Relaxed structures: I41/amd Sn(110) on Pmmn Ag3Sn(001)

9 cells of Sn(110) on 4 of Ag3Sn(001), with [001] along [100]; the film is strained by −0.3% and −2.7% in the plane and +1.4% along its normal. The learned potential PET-MAD placed the film on the substrate, for up to three pairs of terminations. DFT then relaxed up to 6 Å on each side of the interface, with the rest of the substrate held and the rest of the film rigid, and the same atoms of each slab alone.

The interface (Ag72Sn78), relaxed in r2SCAN+rVV10:
150
Lattice="-9.527 0 0 -4.7635 -12.0431 0 0 0 40.32" pbc="T T F"
Sn -7.144 -6.02 6.968
Sn -2.381 -6.02 6.968
Sn -7.144 0.001 6.968
Sn -2.381 0.001 6.968
Ag -11.907 -9.032 7.201
Ag -7.143 -9.032 7.201
Ag -7.143 -3.011 7.201
Ag -2.38 -3.011 7.201
Ag -9.523 -10.571 7.843
Ag -4.76 -10.571 7.843
Ag -9.525 -7.495 7.847
Ag -4.762 -7.495 7.847
Ag -9.523 -4.549 7.843
Ag -4.76 -4.549 7.843
Ag -9.525 -1.474 7.847
Ag -4.762 -1.474 7.847
Ag -11.908 -10.569 9.596
Ag -7.144 -10.569 9.596
Ag -11.908 -7.499 9.598
Ag -7.145 -7.499 9.598
Ag -7.144 -4.548 9.596
Ag -2.381 -4.548 9.596
Ag -7.145 -1.478 9.598
Ag -2.381 -1.478 9.598
Ag -9.529 -6.022 10.398
Ag -4.765 -6.022 10.398
Ag -4.765 -0.001 10.398
Ag -0.002 -0.001 10.398
Sn -9.527 -9.034 10.453
Sn -4.764 -9.034 10.453
Sn -9.527 -3.012 10.453
Sn -4.764 -3.012 10.453
Ag -11.909 -9.032 12.203
Ag -7.145 -9.032 12.203
Sn -7.145 -6.021 12.178
Sn -2.382 -6.021 12.178
Ag -7.145 -3.011 12.203
Ag -2.382 -3.011 12.203
Sn -7.145 0 12.178
Sn -2.382 0 12.178
Ag -9.527 -10.538 13.049
Ag -4.763 -10.538 13.049
Ag -9.527 -7.526 13.049
Ag -4.763 -7.526 13.049
Ag -9.527 -4.517 13.049
Ag -4.764 -4.517 13.049
Ag -9.527 -1.505 13.049
Ag -4.763 -1.505 13.049
Ag -11.909 -10.537 14.734
Ag -7.145 -10.537 14.734
Ag -11.909 -7.527 14.734
Ag -7.145 -7.527 14.734
Ag -7.145 -4.516 14.734
Ag -2.382 -4.516 14.734
Ag -7.145 -1.506 14.734
Ag -2.382 -1.506 14.734
Sn -9.527 -9.032 15.606
Sn -4.763 -9.032 15.606
Ag -9.527 -6.021 15.58
Ag -4.764 -6.021 15.58
Sn -9.527 -3.011 15.606
Sn -4.763 -3.011 15.606
Ag -4.764 0 15.58
Ag 0 0 15.58
Ag -7.148 -3.022 17.337
Sn -11.913 -12.008 17.371
Sn -7.138 -12.019 17.401
Ag -11.901 -8.994 17.369
Ag -7.144 -9.044 17.366
Sn -7.149 -6.066 17.374
Sn -11.903 -6.037 17.399
Ag -2.381 -3.015 17.359
Ag -9.529 -1.497 18.137
Ag -4.759 -1.498 18.109
Ag -9.523 -10.511 18.183
Ag -4.76 -10.513 18.203
Ag -9.528 -7.545 18.25
Ag -4.747 -7.546 18.235
Ag -9.546 -4.525 18.185
Ag -4.747 -4.538 18.18
Ag -11.907 -10.428 19.892
Ag -7.125 -7.626 19.912
Ag -7.134 -4.502 19.861
Ag -7.164 -1.513 19.88
Ag -2.367 -1.496 19.943
Ag -7.143 -10.592 19.994
Ag -11.885 -7.468 20.021
Ag -2.383 -4.534 19.977
Sn -4.781 -2.949 20.614
Ag -9.471 -0.073 20.622
Ag -4.825 -0.064 20.57
Ag -4.794 -5.955 20.677
Ag -9.439 -5.931 20.677
Sn -9.521 -2.982 20.688
Sn -9.499 -9.095 20.813
Sn -4.774 -9.086 20.813
Sn -11.918 -11.588 22.55
Sn -7.087 -6.576 22.581
Sn -2.52 -3.359 22.773
Sn -8.673 -11.289 23.027
Sn -5.701 -11.226 23.033
Sn -3.779 -7.254 22.997
Sn -10.279 -7.202 23.031
Sn -5.879 -3.589 23.215
Sn -8.86 -3.408 23.476
Sn -12.348 -9.413 24.833
Sn -6.163 -8.947 24.81
Sn -6.131 -1.151 24.944
Sn -9.243 -9.21 25.014
Sn -2.91 -1.253 25.008
Sn -10.799 -5.19 25.142
Sn -4.327 -5.217 25.115
Sn -9.343 -1.086 25.11
Sn -7.529 -5.405 25.351
Sn -7.084 -11.094 27.023
Sn -10.261 -11.157 27.091
Sn -13.464 -11.077 27.088
Sn -12.044 -7.258 27.077
Sn -5.594 -7.151 27.111
Sn -10.28 -3.082 27.14
Sn -3.961 -3.09 27.124
Sn -7.112 -3.048 27.099
Sn -8.971 -7.199 27.181
Sn -10.945 -9.082 29.19
Sn -7.769 -9.082 29.19
Sn -4.593 -9.082 29.19
Sn -9.357 -5.068 29.19
Sn -6.181 -5.068 29.19
Sn -3.006 -5.068 29.19
Sn -7.769 -1.054 29.19
Sn -4.593 -1.054 29.19
Sn -1.418 -1.054 29.19
Sn -11.738 -11.089 31.335
Sn -8.562 -11.089 31.335
Sn -5.386 -11.089 31.335
Sn -10.15 -7.075 31.335
Sn -6.974 -7.075 31.335
Sn -3.799 -7.075 31.335
Sn -8.562 -3.06 31.335
Sn -5.386 -3.06 31.335
Sn -2.211 -3.06 31.335
Sn -12.537 -9.081 33.369
Sn -9.362 -9.081 33.369
Sn -6.186 -9.081 33.369
Sn -10.95 -5.067 33.369
Sn -7.774 -5.067 33.369
Sn -4.598 -5.067 33.369
Sn -9.362 -1.052 33.369
Sn -6.186 -1.052 33.369
Sn -3.01 -1.052 33.369

The strained slab of I41/amd Sn(110) alone (Sn54), relaxed in r2SCAN+rVV10:
54
Lattice="-9.527 0 0 -4.7635 -12.0431 0 0 0 24" pbc="T T F"
Sn -12.246 -11.449 6.808
Sn -9.071 -11.449 6.808
Sn -5.895 -11.45 6.808
Sn -10.658 -7.435 6.808
Sn -7.483 -7.435 6.809
Sn -4.307 -7.436 6.808
Sn -9.07 -3.42 6.808
Sn -5.896 -3.421 6.808
Sn -2.719 -3.421 6.808
Sn -12.257 -9.273 8.81
Sn -9.081 -9.273 8.811
Sn -5.905 -9.274 8.81
Sn -10.668 -5.259 8.81
Sn -7.493 -5.259 8.811
Sn -4.317 -5.259 8.81
Sn -9.081 -1.244 8.81
Sn -5.905 -1.245 8.81
Sn -2.73 -1.245 8.81
Sn -13.719 -11.156 10.92
Sn -10.544 -11.156 10.921
Sn -7.368 -11.156 10.921
Sn -12.131 -7.141 10.92
Sn -8.956 -7.142 10.921
Sn -5.78 -7.141 10.92
Sn -10.544 -3.127 10.92
Sn -7.368 -3.127 10.92
Sn -4.192 -3.127 10.92
Sn -10.799 -9.012 13.02
Sn -7.623 -9.012 13.02
Sn -4.447 -9.012 13.02
Sn -9.211 -4.997 13.02
Sn -6.035 -4.997 13.02
Sn -2.86 -4.997 13.02
Sn -7.623 -0.983 13.02
Sn -4.447 -0.983 13.02
Sn -1.272 -0.983 13.02
Sn -11.592 -11.018 15.165
Sn -8.416 -11.018 15.165
Sn -5.24 -11.018 15.165
Sn -10.004 -7.004 15.165
Sn -6.828 -7.004 15.165
Sn -3.653 -7.004 15.165
Sn -8.416 -2.99 15.165
Sn -5.24 -2.99 15.165
Sn -2.065 -2.99 15.165
Sn -12.392 -9.01 17.199
Sn -9.216 -9.01 17.199
Sn -6.04 -9.01 17.199
Sn -10.804 -4.996 17.199
Sn -7.628 -4.996 17.199
Sn -4.452 -4.996 17.199
Sn -9.216 -0.982 17.199
Sn -6.04 -0.982 17.199
Sn -2.865 -0.982 17.199
